Relaxed structures from a DFT study of a Si vacancy near the interface of Si3N4 on Si(001)

They can include metastable forms and reference structures, such as a clean host or a free molecule. Learned potentials proposed many of the starting structures, and made any amorphous part.

A periodic cell (H18N72Si162, charge +2), relaxed in r2SCAN:
252
Lattice="11.5491 0 0 0 11.5491 0 0.5542 0.4135 28.1478" pbc="T T T"
Si 6.558 8.975 0.002
N 6.489 10.676 0.03
N 11.52 4.694 0.436
N 4.168 0.238 0.523
N 3.878 3.798 0.474
Si 9.71 0.445 0.801
N 2.434 3.536 0.838
Si 9.712 8.484 0.953
Si 2.521 0.196 1.117
Si 9.871 4.444 1.078
H 0.438 5.271 1.135
Si 5.502 3.801 1.254
Si 2.838 8.03 1.301
Si 5.647 11.451 1.39
Si 5.206 7.914 1.524
Si 2.205 2.294 2.17
Si 9.856 2.346 2.278
Si 9.721 6.411 2.329
Si 5.833 5.87 2.473
Si 9.622 10.22 2.469
Si 5.974 1.951 2.568
Si 2.141 9.919 2.573
Si 2.148 6.32 2.713
Si 5.728 9.738 2.918
Si 0.246 2.333 3.617
Si 7.832 6.111 3.748
Si 3.981 2.136 3.816
Si 7.971 2.193 3.765
Si 11.615 6.205 3.762
Si 0.083 10.015 3.756
Si 4.03 5.94 3.988
Si 7.821 9.916 3.953
Si 3.836 9.897 4.186
Si 0.192 0.405 5.106
Si 7.89 4.145 5.103
Si 0.164 4.2 5.08
Si 7.86 0.329 5.238
Si 7.832 7.951 5.228
Si 0.134 8.101 5.184
Si 3.999 4.011 5.271
Si 3.919 0.342 5.358
Si 3.932 7.903 5.366
Si 9.82 0.301 6.546
Si 2.031 4.114 6.547
Si 5.979 4.102 6.538
Si 9.802 4.138 6.49
Si 1.989 0.303 6.646
Si 5.93 0.316 6.612
Si 1.991 7.937 6.633
Si 5.93 7.944 6.615
Si 9.768 7.95 6.568
Si 9.795 2.238 7.904
Si 5.931 6.006 7.94
Si 9.796 6.021 7.926
Si 5.919 9.888 7.939
Si 9.802 9.889 7.923
Si 2.015 2.233 7.972
Si 5.948 2.229 7.968
Si 2.033 6.004 7.956
Si 2.044 9.877 7.966
Si 3.984 2.218 9.286
Si 7.887 2.218 9.3
Si 11.667 2.216 9.341
Si 3.987 6.017 9.284
Si 7.861 6.01 9.291
Si 11.691 5.991 9.332
Si 3.994 9.845 9.302
Si 7.857 9.844 9.298
Si 11.694 9.82 9.345
Si 11.698 0.242 10.628
Si 3.997 0.251 10.596
Si 7.873 0.257 10.598
Si 3.98 4.125 10.679
Si 7.861 4.127 10.704
Si 11.702 4.117 10.74
Si 3.994 7.907 10.691
Si 7.85 7.897 10.698
Si 11.711 7.879 10.733
Si 5.933 0.268 11.925
Si 2.087 0.248 11.962
Si 5.9 4.123 12.039
Si 9.781 11.716 11.968
Si 2.097 4.118 12.098
Si 9.78 4.11 12.084
Si 9.774 7.831 12.085
Si 2.102 7.872 12.117
Si 5.907 7.876 12.084
Si 9.793 2.099 13.272
Si 5.875 2.166 13.32
Si 9.782 9.791 13.348
Si 2.061 9.89 13.331
Si 5.964 9.906 13.275
Si 2.133 2.14 13.361
Si 5.875 5.949 13.551
Si 2.129 5.964 13.6
Si 9.787 5.956 13.58
Si 7.846 2.046 14.543
Si 11.716 2.037 14.604
Si 4.036 10.035 14.579
Si 7.853 9.756 14.675
Si 11.696 9.79 14.714
Si 4.017 2.207 14.8
Si 7.803 5.865 14.917
Si 11.75 5.936 14.982
Si 4.021 5.941 15.112
Si 7.852 11.731 15.923
Si 4.12 8.225 15.976
Si 11.637 11.728 16.028
Si 4.01 0.287 16.134
Si 7.879 3.765 16.095
Si 11.715 3.801 16.11
Si 7.764 7.88 16.146
Si 11.834 7.98 16.244
Si 4.005 3.809 16.585
H 9.605 9.781 17.169
Si 9.681 0.669 17.302
Si 9.804 3.148 17.306
Si 9.737 8.289 17.311
Si 2.361 8.652 17.405
Si 6.034 11.699 17.387
Si 1.99 11.764 17.412
Si 5.903 8.528 17.476
Si 6.193 3.223 17.661
Si 1.815 3.287 17.737
N 6.074 10.133 18.186
N 2.111 10.215 18.269
N 6.308 1.546 18.454
N 1.626 1.619 18.492
N 2.776 7.41 18.569
H 6.402 6.686 18.84
N 5.656 7.371 18.756
N 9.826 3.954 18.919
H 11.587 7.154 18.916
H 6.81 10.094 18.903
N 6.682 4.308 18.991
N 1.35 4.48 18.965
Si 4.19 6.805 19.427
Si 9.936 11.115 19.417
N 4.041 5.069 19.463
N 11.139 9.846 19.457
Si 1.36 7.295 19.557
Si 9.837 8.662 19.625
Si 8.25 4.02 19.724
Si 11.356 4.201 19.795
Si 1.251 10.1 19.8
Si 0.796 1.337 20.062
N 8.764 10.023 20.144
N 10.684 0.831 20.25
Si 6.441 1.656 20.21
Si 5.393 4.274 20.218
Si 2.492 4.848 20.277
H 10.06 1.614 20.418
N 1.634 8.691 20.594
N 7.852 2.563 20.662
N 5.116 2.667 20.691
N 0.551 2.885 20.716
N 1.751 6.28 20.825
H 4.03 10.16 20.84
N 1.604 11.494 20.797
N 9.314 7.694 21.002
H 6.125 8.599 21.031
N 8.412 4.978 21.156
N 4.168 7.126 21.217
N 10.978 5.029 21.3
N 6.002 0.512 21.479
Si 2.58 7.652 21.549
Si 8.35 9.136 21.592
N 5.79 5.05 21.72
H 6.544 5.725 21.673
Si 9.617 6.089 21.712
N 6.625 9.151 21.727
N 3.104 4.341 21.846
N 4.013 10.322 21.85
Si 4.889 1.742 22.119
Si 8.344 3.51 22.053
Si 11.294 3.473 22.095
Si 2.675 11.395 22.183
Si 4.294 5.661 22.259
Si 5.719 10.521 22.251
N 3.181 1.506 22.382
N 9.849 2.722 22.429
H 11.644 8.654 22.495
H 10.912 11.547 22.65
Si 2.524 3.059 22.845
N 11.33 7.9 23.096
N 2.427 7.873 23.166
N 8.936 9.441 23.24
N 0.859 3.103 23.298
N 9.327 6.343 23.458
N 2.076 10.646 23.699
N 10.836 11.427 23.662
N 8.278 0.915 23.846
N 5.491 2.013 23.758
N 8.078 3.731 23.793
Si 9.822 8.011 23.839
Si 9.217 2.364 23.963
N 4.227 5.862 23.988
Si 1.094 7.318 24.003
N 6.075 10.798 23.97
Si 9.199 10.998 24.117
H 4.489 7.839 24.238
Si 2.692 9.114 24.29
Si 6.633 0.864 24.381
N 3.112 3.447 24.4
N 1.3 5.691 24.354
Si 8.492 5.24 24.552
Si 0.726 11.332 24.564
N 4.34 8.751 24.663
Si 2.833 5.095 24.847
Si 0.583 2.677 24.92
H 0.577 5.274 24.928
Si 4.549 2.765 25.009
Si 5.551 5.567 25.044
N 7.119 6.199 24.96
N 10.421 2.486 25.138
N 1.422 1.242 25.168
Si 5.582 9.726 25.235
N 1.427 8.376 25.357
N 10.098 8.33 25.57
N 5.316 4.053 25.802
N 8.817 10.789 25.808
N 11.835 10.671 26.049
N 6.642 1.028 26.125
N 9.278 4.793 26.099
N 4.021 1.648 26.243
Si 11.659 8.982 26.246
N 6.986 8.803 26.276
Si 8.826 9.191 26.336
Si 2.485 1.074 26.411
N 0.672 3.638 26.385
Si 10.444 3.567 26.448
Si 6.812 7.026 26.476
N 4.749 10.563 26.453
N 2.895 5.128 26.593
N 5.244 6.438 26.616
Si 5.186 0.571 26.997
Si 8.047 11.919 26.967
Si 4.526 4.958 27.094
H 4.212 9.963 27.067
Si 1.73 4.391 27.601
Si 8.588 5.057 27.709
N 7.884 6.603 27.707
Si 11.935 11.052 27.738
N 9.079 1.282 27.848
H 7.327 3.105 27.812
H 10.209 3.189 27.832
N 2.046 11.835 27.825
H 2.894 8.425 28.047
N 11.59 9.263 27.999
N 7.215 4.077 28.099
H 8.489 7.335 28.055
N 8.837 9.059 28.059

A periodic cell (H18N72Si162, charge +3, net moment 1 μB), relaxed in r2SCAN:
252
Lattice="11.5491 0 0 0 11.5491 0 0.5542 0.4135 28.1478" pbc="T T T"
N 7.016 3.552 0.031
Si 6.552 8.968 0.004
N 6.577 10.665 0.104
N 0.073 4.72 0.369
N 4.179 0.209 0.531
H 0.424 5.657 0.541
Si 9.78 0.416 0.784
Si 9.716 8.456 0.947
Si 2.531 0.075 1.026
Si 5.619 3.907 0.996
Si 9.984 4.505 1.041
N 1.982 1.898 1.052
Si 2.782 7.782 1.366
Si 5.662 11.454 1.387
Si 5.18 7.903 1.533
Si 9.878 2.376 2.244
Si 9.787 6.403 2.375
Si 5.887 2.049 2.452
Si 2.1 2.977 2.524
Si 5.844 5.859 2.452
Si 9.635 10.2 2.477
Si 2.182 5.696 2.616
Si 2.138 9.833 2.582
Si 5.712 9.737 2.922
Si 7.92 2.24 3.68
Si 7.852 6.101 3.726
Si 3.974 2.188 3.837
Si 0.137 2.381 3.774
Si 0.15 6.158 3.784
Si 0.083 10.004 3.772
Si 7.812 9.921 3.937
Si 4.047 5.923 4
Si 3.826 9.887 4.197
Si 0.169 0.391 5.14
Si 7.884 4.149 5.104
Si 7.839 0.365 5.186
Si 11.643 4.246 5.202
Si 7.835 7.947 5.215
Si 0.152 8.06 5.171
Si 3.904 0.351 5.345
Si 4.031 4.033 5.329
Si 3.952 7.871 5.353
Si 9.781 0.311 6.538
Si 9.776 7.956 6.549
Si 5.924 0.327 6.588
Si 2.032 4.125 6.579
Si 6.003 4.104 6.576
Si 9.743 4.152 6.562
Si 2.005 7.948 6.628
Si 5.934 7.952 6.606
Si 1.985 0.317 6.655
Si 9.773 2.228 7.928
Si 5.928 9.897 7.926
Si 9.777 9.893 7.911
Si 2.013 2.239 7.988
Si 5.953 2.217 7.978
Si 2.032 6.026 7.969
Si 5.938 6.023 7.953
Si 9.767 6.054 7.954
Si 2.048 9.884 7.96
Si 3.987 2.221 9.29
Si 7.878 2.209 9.323
Si 11.658 2.22 9.345
Si 3.988 6.03 9.285
Si 7.85 6.033 9.321
Si 11.678 6.007 9.336
Si 11.682 9.832 9.324
Si 3.998 9.852 9.287
Si 7.85 9.852 9.299
Si 3.998 0.249 10.588
Si 11.696 0.246 10.623
Si 7.869 0.25 10.615
Si 3.979 4.131 10.669
Si 7.852 4.128 10.708
Si 11.693 4.127 10.734
Si 3.994 7.922 10.683
Si 7.837 7.921 10.714
Si 11.703 7.905 10.727
Si 5.923 0.267 11.927
Si 2.087 0.248 11.951
Si 5.892 4.132 12.038
Si 9.782 11.72 11.972
Si 2.093 4.127 12.082
Si 9.774 4.119 12.086
Si 9.77 7.841 12.088
Si 2.1 7.878 12.104
Si 5.894 7.881 12.086
Si 2.129 2.148 13.336
Si 9.789 2.106 13.27
Si 5.862 2.168 13.308
Si 2.057 9.894 13.32
Si 5.959 9.904 13.272
Si 9.785 9.805 13.351
Si 5.868 5.955 13.545
Si 2.126 5.973 13.583
Si 9.783 5.967 13.576
Si 7.829 2.051 14.539
Si 11.726 2.044 14.596
Si 4.031 10.029 14.581
Si 7.843 9.756 14.676
Si 11.705 9.786 14.718
Si 4.005 2.221 14.792
Si 7.795 5.87 14.913
Si 11.754 5.939 14.973
Si 4.014 5.94 15.103
Si 7.857 11.732 15.911
Si 4.12 8.213 15.97
Si 11.627 11.738 16.011
Si 4.008 0.294 16.107
Si 7.867 3.77 16.087
Si 11.716 3.81 16.098
Si 7.771 7.882 16.14
Si 11.839 7.98 16.239
Si 3.994 3.822 16.576
H 9.605 9.792 17.133
Si 9.682 0.68 17.3
Si 9.801 3.161 17.288
Si 9.743 8.303 17.308
Si 2.372 8.655 17.416
Si 6.024 11.706 17.394
Si 1.997 11.772 17.416
Si 5.9 8.522 17.48
Si 6.175 3.228 17.659
Si 1.814 3.304 17.74
N 6.066 10.136 18.168
N 2.108 10.225 18.258
N 6.284 1.549 18.446
N 1.628 1.625 18.474
N 2.781 7.416 18.573
N 5.655 7.375 18.758
N 9.822 3.973 18.884
H 6.409 6.701 18.863
H 11.598 7.166 18.911
H 6.733 10.097 18.95
N 6.661 4.318 18.971
N 1.352 4.503 18.953
Si 4.191 6.804 19.443
N 11.147 9.864 19.44
Si 9.94 11.127 19.418
N 4.034 5.069 19.464
Si 1.364 7.303 19.567
Si 9.841 8.683 19.615
Si 8.24 4.034 19.686
Si 11.35 4.217 19.773
Si 1.256 10.115 19.811
Si 0.802 1.345 20.064
N 8.768 10.043 20.132
N 10.69 0.85 20.225
Si 6.433 1.658 20.218
Si 5.386 4.277 20.226
Si 2.489 4.853 20.295
H 10.067 1.626 20.425
N 7.847 2.576 20.619
N 1.644 8.702 20.589
N 5.117 2.67 20.702
N 0.546 2.901 20.681
N 1.757 6.293 20.835
N 1.613 11.508 20.802
H 4.023 10.19 20.856
N 9.325 7.715 20.975
N 8.406 5.002 21.101
H 6.131 8.578 21.056
N 4.176 7.125 21.226
N 10.971 5.037 21.277
N 6.001 0.51 21.481
Si 2.595 7.672 21.558
Si 8.363 9.154 21.593
N 5.79 5.057 21.72
H 6.531 5.747 21.671
Si 9.609 6.106 21.678
N 6.638 9.162 21.721
N 3.105 4.343 21.859
N 4.008 10.332 21.869
Si 8.328 3.539 22.006
Si 4.899 1.744 22.144
Si 11.282 3.469 22.065
Si 2.677 11.414 22.219
Si 4.295 5.656 22.287
Si 5.72 10.517 22.268
N 3.187 1.521 22.387
N 9.824 2.732 22.379
H 11.666 8.611 22.501
H 10.982 11.528 22.702
Si 2.534 3.064 22.873
N 11.352 7.855 23.101
N 2.443 7.927 23.163
N 8.979 9.455 23.225
N 0.85 3.06 23.255
N 9.284 6.367 23.4
N 8.039 3.748 23.729
N 10.876 11.452 23.713
N 8.26 0.887 23.823
N 5.496 1.99 23.782
Si 9.835 8.006 23.826
N 2.095 10.706 23.754
Si 9.151 2.355 23.898
N 4.244 5.84 24.02
Si 1.139 7.314 24.011
N 6.077 10.769 23.982
Si 9.232 11.005 24.133
H 4.461 7.828 24.297
Si 2.694 9.149 24.313
Si 6.63 0.829 24.4
N 3.127 3.432 24.426
N 1.401 5.699 24.361
Si 8.444 5.271 24.483
N 4.333 8.755 24.696
Si 0.759 11.384 24.663
H 0.643 5.22 24.834
Si 12.027 2.652 24.853
Si 2.891 5.068 24.916
N 7.083 6.212 24.935
N 10.322 2.461 25.079
Si 4.544 2.715 25.058
Si 5.543 5.532 25.092
Si 5.601 9.7 25.262
N 1.331 1.311 25.366
N 1.44 8.371 25.363
N 10.095 8.302 25.558
N 8.827 10.775 25.819
N 5.336 4.009 25.854
N 9.261 4.884 25.991
N 6.643 0.976 26.149
N 0.516 3.84 26.107
N 11.805 10.632 26.072
N 3.987 1.578 26.231
Si 11.653 8.949 26.237
Si 10.36 3.635 26.293
N 7.007 8.784 26.276
Si 8.833 9.168 26.338
Si 6.81 7.015 26.468
N 4.85 10.488 26.547
N 5.242 6.417 26.63
Si 2.363 1.367 26.698
N 2.957 5.011 26.72
H 4.056 10.005 26.946
Si 5.14 0.551 26.968
Si 8.065 11.902 26.988
Si 4.654 4.902 27.247
Si 1.557 4.276 27.377
H 10.149 3.209 27.673
Si 8.727 5.104 27.653
N 7.868 6.565 27.703
Si 12.016 10.957 27.749
N 2.136 11.582 27.791
N 9.122 1.26 27.867
N 2.045 2.664 27.971
N 11.602 9.184 28.004
H 7.855 2.983 28.138
H 8.405 7.32 28.115
H 2.911 8.264 28.088
N 8.839 9.012 28.064

A periodic cell (H18N72Si162, charge +4), relaxed in r2SCAN:
252
Lattice="11.5491 0 0 0 11.5491 0 0.5542 0.4135 28.1478" pbc="T T T"
N 7.016 3.553 0.038
Si 6.549 8.969 -0.002
N 6.577 10.667 0.107
N 0.069 4.72 0.375
N 4.177 0.22 0.535
H 0.42 5.656 0.549
Si 9.784 0.42 0.772
Si 9.714 8.458 0.94
Si 2.532 0.078 1.035
Si 5.614 3.91 0.992
Si 9.979 4.509 1.036
N 1.986 1.919 1.058
Si 2.784 7.791 1.359
Si 5.664 11.458 1.385
Si 5.179 7.905 1.527
Si 9.868 2.377 2.241
Si 5.881 2.052 2.447
Si 5.841 5.86 2.447
Si 9.784 6.406 2.374
Si 2.117 2.991 2.511
Si 9.647 10.194 2.479
Si 2.181 5.72 2.618
Si 2.144 9.838 2.585
Si 5.712 9.733 2.921
Si 7.911 2.237 3.682
Si 7.847 6.102 3.72
Si 3.974 2.181 3.849
Si 0.121 2.359 3.772
Si 0.147 6.162 3.781
Si 0.09 9.999 3.776
Si 7.814 9.925 3.929
Si 4.05 5.926 3.996
Si 3.831 9.888 4.2
Si 0.178 0.385 5.144
Si 7.885 4.148 5.098
Si 7.843 0.362 5.185
Si 0.116 4.246 5.189
Si 7.835 7.944 5.209
Si 0.155 8.062 5.175
Si 4.034 4.035 5.327
Si 3.91 0.347 5.354
Si 3.955 7.872 5.354
Si 9.78 0.305 6.542
Si 9.747 4.137 6.55
Si 9.777 7.953 6.547
Si 5.932 0.321 6.593
Si 2.04 4.123 6.581
Si 6.007 4.099 6.574
Si 2.011 7.946 6.631
Si 5.939 7.948 6.606
Si 1.99 0.315 6.663
Si 9.784 2.223 7.925
Si 9.78 6.046 7.943
Si 5.934 9.892 7.926
Si 9.783 9.887 7.912
Si 2.02 2.239 7.992
Si 5.962 2.214 7.977
Si 2.039 6.024 7.971
Si 5.945 6.018 7.951
Si 2.051 9.882 7.964
Si 3.995 2.219 9.291
Si 7.885 2.207 9.324
Si 11.665 2.219 9.348
Si 3.996 6.026 9.287
Si 7.859 6.024 9.317
Si 11.685 6.004 9.336
Si 4.005 9.849 9.289
Si 7.856 9.848 9.301
Si 11.686 9.829 9.327
Si 4.005 0.247 10.588
Si 7.874 0.247 10.615
Si 11.7 0.244 10.626
Si 3.989 4.128 10.671
Si 7.86 4.124 10.71
Si 11.7 4.125 10.739
Si 4.001 7.919 10.683
Si 7.846 7.913 10.711
Si 11.708 7.902 10.731
Si 5.931 0.265 11.928
Si 2.095 0.247 11.951
Si 5.9 4.13 12.04
Si 9.789 11.719 11.976
Si 2.101 4.128 12.082
Si 9.781 4.121 12.09
Si 9.777 7.84 12.091
Si 2.106 7.875 12.106
Si 5.902 7.874 12.085
Si 2.135 2.148 13.334
Si 9.789 2.105 13.274
Si 5.864 2.165 13.307
Si 2.063 9.893 13.32
Si 5.965 9.899 13.267
Si 9.787 9.805 13.354
Si 5.872 5.953 13.546
Si 2.131 5.972 13.584
Si 9.785 5.967 13.58
Si 7.828 2.051 14.543
Si 11.735 2.049 14.595
Si 4.04 10.023 14.579
Si 7.845 9.751 14.677
Si 11.713 9.784 14.718
Si 4.01 2.224 14.792
Si 7.797 5.869 14.914
Si 11.759 5.939 14.972
Si 4.018 5.937 15.103
Si 7.859 11.728 15.908
Si 4.122 8.208 15.967
Si 11.622 11.74 16.004
Si 4.012 0.293 16.097
Si 7.867 3.771 16.087
Si 11.716 3.814 16.096
Si 7.774 7.879 16.14
Si 11.838 7.978 16.237
Si 3.995 3.825 16.576
H 9.607 9.792 17.128
Si 9.684 0.683 17.3
Si 9.801 3.163 17.288
Si 9.744 8.305 17.309
Si 2.375 8.652 17.413
Si 6.023 11.705 17.399
Si 2.003 11.773 17.417
Si 5.901 8.518 17.48
Si 6.175 3.229 17.661
Si 1.816 3.306 17.739
N 6.064 10.133 18.164
N 2.1 10.225 18.251
N 6.283 1.548 18.445
N 1.624 1.624 18.467
N 2.781 7.416 18.57
N 5.654 7.372 18.756
N 9.821 3.974 18.883
H 6.411 6.701 18.866
H 11.6 7.166 18.907
N 6.66 4.318 18.971
N 1.351 4.503 18.951
H 6.7 10.094 18.97
Si 4.191 6.802 19.442
N 11.144 9.864 19.441
Si 9.936 11.126 19.42
N 4.033 5.068 19.463
Si 1.364 7.302 19.566
Si 9.837 8.684 19.617
Si 8.239 4.034 19.685
Si 11.349 4.219 19.773
Si 1.252 10.115 19.811
Si 0.8 1.346 20.063
N 8.764 10.044 20.133
N 10.686 0.854 20.217
Si 6.433 1.658 20.221
Si 5.384 4.277 20.227
Si 2.488 4.853 20.295
H 10.063 1.63 20.42
N 7.847 2.576 20.617
N 1.645 8.703 20.585
N 5.116 2.669 20.701
N 0.546 2.902 20.68
N 1.757 6.293 20.833
N 1.612 11.51 20.798
H 4.019 10.185 20.858
N 9.321 7.715 20.975
N 8.405 5.002 21.1
H 6.117 8.559 21.084
N 4.176 7.125 21.224
N 10.97 5.037 21.276
N 6 0.51 21.483
Si 2.594 7.673 21.556
Si 8.357 9.153 21.593
N 5.789 5.057 21.72
H 6.53 5.745 21.671
Si 9.607 6.106 21.678
N 6.633 9.163 21.722
N 3.103 4.344 21.859
N 4.004 10.332 21.869
Si 8.327 3.54 22.006
Si 4.895 1.744 22.144
Si 11.28 3.469 22.064
Si 2.675 11.415 22.218
Si 4.294 5.656 22.287
Si 5.716 10.517 22.269
N 3.184 1.522 22.386
N 9.822 2.732 22.379
H 11.663 8.614 22.499
H 10.98 11.529 22.703
Si 2.531 3.065 22.872
N 11.349 7.857 23.098
N 2.441 7.928 23.161
N 8.975 9.457 23.225
N 0.847 3.058 23.255
N 9.281 6.368 23.4
N 8.036 3.749 23.729
N 10.873 11.454 23.714
N 8.257 0.889 23.824
N 5.489 1.992 23.785
Si 9.833 8.008 23.823
N 2.092 10.708 23.753
Si 9.148 2.357 23.898
N 4.241 5.841 24.02
Si 1.136 7.315 24.006
N 6.071 10.772 23.985
Si 9.229 11.007 24.131
H 4.458 7.83 24.303
Si 2.69 9.15 24.31
Si 6.626 0.832 24.4
N 3.121 3.432 24.427
N 1.397 5.7 24.358
Si 8.441 5.273 24.48
N 4.328 8.758 24.7
Si 0.758 11.386 24.661
H 0.637 5.221 24.828
Si 12.024 2.653 24.853
Si 2.886 5.069 24.913
N 7.08 6.213 24.936
N 10.319 2.462 25.08
Si 4.538 2.718 25.059
Si 5.539 5.533 25.091
Si 5.595 9.704 25.263
N 1.325 1.312 25.372
N 1.438 8.37 25.361
N 10.093 8.304 25.557
N 8.827 10.778 25.82
N 5.332 4.01 25.857
N 9.257 4.886 25.991
N 0.513 3.841 26.107
N 11.809 10.631 26.072
N 6.639 0.978 26.15
N 3.978 1.585 26.24
Si 11.651 8.947 26.232
Si 10.357 3.637 26.291
N 7.003 8.788 26.278
Si 8.832 9.171 26.335
Si 6.805 7.017 26.466
N 5.237 6.419 26.631
N 4.845 10.492 26.553
Si 2.354 1.368 26.704
N 2.952 5.011 26.722
H 4.044 10.014 26.942
Si 5.136 0.557 26.968
Si 8.061 11.903 26.984
Si 4.65 4.905 27.246
Si 1.55 4.281 27.376
Si 8.722 5.107 27.649
H 10.146 3.21 27.673
N 7.861 6.567 27.705
Si 12.016 10.953 27.745
N 2.131 11.588 27.806
N 9.112 1.263 27.876
N 2.037 2.667 27.987
N 11.602 9.183 28.002
H 7.854 2.984 28.14
H 8.4 7.322 28.114
H 2.904 8.272 28.084
N 8.837 9.013 28.063
